Relaxed surfaces of AgCdAlTe3 (Cm)

Miller indices refer to the conventional cell with roughly a = 15.0 Å, b = 4.5 Å, c = 6.5 Å, beta = 115.4°. A slab's termination, or an adsorbate's site, needn't be the most stable one. Unless it was free, the lattice is the bulk crystal's, which may come from another functional.

A (010) slab (5 Ag, 5 Al, 5 Cd and 15 Te atoms), relaxed in r2SCAN+rVV10:
30
Lattice="6.3701 0 0 0.0035 13.2125 0 0 0 23.1345" pbc="T T F"
Te 4.912 6.604 6.601
Te 4.732 10.745 6.829
Te 4.486 2.121 7.086
Cd 6.015 4.3 7.71
Al 5.823 8.658 7.767
Ag 5.846 13.058 7.757
Ag 3.643 6.703 9.041
Cd 3.305 11.055 9.21
Te 1.659 0.063 9.341
Al 3.181 2.157 9.316
Te 1.863 4.447 9.341
Te 1.512 8.697 9.388
Te 4.674 2.181 11.567
Cd 0.128 4.405 11.567
Te 4.809 6.678 11.567
Al 0.002 8.737 11.567
Te 4.871 10.868 11.567
Ag 0.039 13.193 11.567
Te 1.512 8.697 13.747
Te 1.659 0.063 13.794
Al 3.181 2.157 13.818
Te 1.863 4.447 13.794
Cd 3.305 11.055 13.925
Ag 3.643 6.703 14.093
Cd 6.015 4.3 15.424
Al 5.823 8.658 15.367
Ag 5.846 13.058 15.378
Te 4.486 2.121 16.048
Te 4.732 10.745 16.306
Te 4.912 6.604 16.534

A (010) slab (8 Ag, 8 Al, 8 Cd and 24 Te atoms), relaxed in r2SCAN+rVV10 with the first 12 atoms held:
48
Lattice="6.3701 0 0 0.0035 13.2125 0 0 0 29.6854" pbc="T T F"
Te 1.609 0.028 13.751
Al 3.06 2.116 13.751
Te 1.676 4.287 13.751
Ag 3.16 6.614 13.751
Te 1.4 8.736 13.751
Cd 3.148 10.947 13.751
Ag 6.343 0.008 15.934
Te 4.584 2.13 15.934
Cd 6.332 4.34 15.934
Te 4.796 6.634 15.934
Al 6.247 8.722 15.934
Te 4.863 10.894 15.934
Te 4.924 6.545 6.469
Te 4.666 10.651 6.799
Te 4.449 2.082 7.077
Cd 5.993 4.266 7.662
Ag 5.747 12.974 7.722
Al 5.742 8.563 7.775
Ag 3.662 6.685 8.903
Cd 3.192 10.982 9.142
Te 1.591 0.027 9.271
Al 3.109 2.122 9.282
Te 1.83 4.433 9.314
Te 1.436 8.626 9.403
Te 4.722 6.641 11.449
Te 4.599 2.129 11.549
Cd 0.014 4.369 11.489
Te 4.806 10.875 11.478
Ag 6.371 13.179 11.505
Al 6.25 8.717 11.566
Al 3.063 2.111 18.12
Te 1.415 8.735 18.136
Te 1.535 0.034 18.236
Te 1.619 4.269 18.207
Ag 3.184 6.572 18.181
Cd 3.2 10.975 18.196
Te 4.62 2.02 20.283
Te 4.777 6.633 20.414
Al 6.295 8.728 20.404
Te 5.017 11.039 20.371
Cd 0.005 4.376 20.544
Ag 0.475 0.079 20.783
Al 2.555 1.957 21.91
Ag 2.56 6.367 21.963
Cd 2.81 10.872 22.023
Te 1.266 8.688 22.608
Te 1.479 4.044 22.887
Te 1.74 13.151 23.216
